Relaxed structures from a DFT study of the coincidence interface of Al-terminated θ-CuAl2(001) with O-terminated α-quartz SiO2(0001)

They can include metastable forms and reference structures, such as a clean host or a free molecule. Learned potentials proposed many of the starting structures, and made any amorphous part.

A slab (Al60Cu30O60Si25), relaxed in r2SCAN with the first 33 atoms held:
175
Lattice="6.0007 6.0007 0 -12.0015 6.0007 0 0 0 34.2244" pbc="T T F"
Si 0.973 8.276 14.662
Si -8.948 5.575 14.87
Si -3.844 6.82 14.926
Si -0.735 3.488 15.045
Si -7.188 10.127 15.068
O -0.461 8.734 15.157
O -10.153 6.341 15.637
O -2.442 6.659 15.78
O -8.274 4.513 15.934
O -5.091 6.608 15.864
O 2.003 7.923 15.857
O 0.512 3.317 16.036
O 3.545 3.69 15.951
O -2.027 3.926 15.997
Al -1.923 8.589 16.028
O -5.868 10.186 16.017
Al -11.25 5.637 16.924
Cu -9.641 8.009 16.879
Al -3.192 2.905 17.113
Al -2.028 5.475 17.099
Cu 2.129 6.307 17.277
Al 0.736 4.32 17.512
Al -5.433 6.169 17.546
Al 3.356 4.197 17.658
Al -7.807 4.883 17.73
Cu -5.854 8.768 17.826
Cu 0.384 1.928 18.28
Cu -5.693 3.621 18.329
Al 4.371 6.695 18.283
Al -0.073 6.829 18.282
Al -7.758 7.617 18.471
Cu -3.624 4.786 18.703
Al -4.044 9.908 18.701
O 0.062 5.315 6.24
O -4.318 9.395 6.193
O -5.662 3.864 6.369
O -8.894 7.593 6.39
O 4.252 6.609 6.474
O -1.299 5.187 7.104
O -5.496 9.153 7.269
O -10.172 7.762 7.362
O -6.683 4.142 7.588
O 3.14 6.682 7.639
Si -5.075 4.291 7.814
Si 0.108 5.53 7.84
Si -3.962 9.371 7.77
Si -8.665 7.968 7.946
Si -1.274 0.788 8.011
O -4.434 5.734 8.04
O -3.245 8.1 8.448
O -8.174 9.406 8.421
O 0.264 6.969 8.514
O -0.674 2.152 8.559
O -3.595 10.698 8.571
O -4.373 3.224 8.801
O 0.734 4.398 8.819
O 5.333 5.562 8.862
O -8.124 6.865 8.993
Si -3.736 6.715 9.115
Si -7.374 10.264 9.527
Si 0.033 3.159 9.597
Si 1.01 7.928 9.568
Si -8.78 5.543 9.67
O -2.442 5.988 9.748
O -6.23 9.343 10.204
O -7.603 4.627 10.273
O -4.838 7.062 10.262
O 2.167 7.08 10.307
O 1.121 2.37 10.494
O -1.121 3.773 10.54
O 3.577 4.796 10.633
O -0.057 8.492 10.651
O -9.794 6.006 10.847
Si -1.982 5.057 10.985
Si -5.651 8.151 11.131
Si 2.702 5.953 11.344
Si -6.886 3.679 11.358
Si -10.445 7.279 11.615
O -3.305 4.451 11.667
O -6.843 7.398 11.923
O -1.074 5.985 11.954
O 1.456 5.192 12.063
O -5.886 4.614 12.219
O -4.633 8.824 12.191
O -2.007 9.015 12.326
O 3.643 6.763 12.374
O 0.281 0.785 12.48
O -9.327 7.953 12.589
Si -4.395 4.641 12.826
Si 0.19 5.721 12.937
Si -3.401 9.251 13.096
Si -7.817 7.774 13.165
Si -1.086 0.818 13.359
O -4.03 6.062 13.526
O -9.534 4.769 13.594
O 0.741 7.043 13.646
O -7.155 9.092 13.815
O -4.247 3.466 13.891
O -0.364 4.668 14.017
O -1.129 2.176 14.221
O -7.851 6.618 14.305
O 4.767 5.607 14.406
O -3.413 8.396 14.527
Cu -1.884 8.475 18.559
Cu -9.744 6.339 18.881
Cu -1.039 4.267 19.213
Cu -4.085 7.398 19.231
Cu 2.038 7.694 19.285
Cu -7.031 10.354 19.399
Al -2.12 6.315 20.32
Al 0.941 5.439 20.462
Al -6.009 8.343 20.544
Al -0.181 2.303 20.609
Al 2.863 3.506 20.636
Al -5.127 5.425 20.559
Al -0.114 8.403 20.579
Al -3.109 3.51 20.733
Al 3.906 6.303 20.774
Al -7.958 6.374 20.769
Al -2.874 9.221 20.809
Al -4.899 11.168 20.844
Cu -10.08 7.377 21.614
Cu -1.026 4.399 21.713
Cu 1.915 7.401 21.74
Cu -6.996 4.377 21.813
Cu -4.043 7.327 21.8
Cu -7.014 10.32 21.826
Al 1.01 3.391 22.906
Al -3.05 5.342 22.944
Al -0.075 6.402 22.929
Al -8.035 8.304 22.95
Al -0.092 0.41 22.974
Al -1.997 2.324 22.963
Al -4.99 3.435 22.995
Al -9.072 5.299 23.028
Al 2.886 5.278 23.026
Al -6.072 6.408 23.029
Al -4.988 9.366 23.034
Al -1.958 8.287 23.097
Cu -1.021 4.359 24.131
Cu -10.054 7.349 24.141
Cu -7.025 4.364 24.244
Cu -4.037 7.348 24.221
Cu 1.967 7.359 24.151
Cu -7.04 10.334 24.211
Al -0.079 2.305 25.314
Al -3.077 3.415 25.327
Al 2.9 3.384 25.35
Al 1.016 5.299 25.316
Al -4.98 5.308 25.407
Al -8.004 6.421 25.371
Al -1.972 6.39 25.353
Al 4.009 6.399 25.354
Al -6.089 8.305 25.406
Al -0.065 8.296 25.379
Al -3.09 9.409 25.416
Al -4.992 11.309 25.362
Cu -1.03 4.339 26.59
Cu -10.055 7.356 26.629
Cu 1.977 7.353 26.616
Cu -7.032 4.348 26.701
Cu -4.04 7.358 26.694
Cu -7.05 10.36 26.661
Al -0.113 0.428 27.61
Al -1.952 2.283 27.582
Al -4.907 3.444 27.6
Al 1.018 3.422 27.592
Al -9.125 5.298 27.63
Al -3.073 5.275 27.618
Al 2.851 5.267 27.584
Al -0.053 6.355 27.618
Al -6.166 6.474 27.622
Al -1.893 8.199 27.597
Al -8.013 8.307 27.632
Al -4.963 9.461 27.643
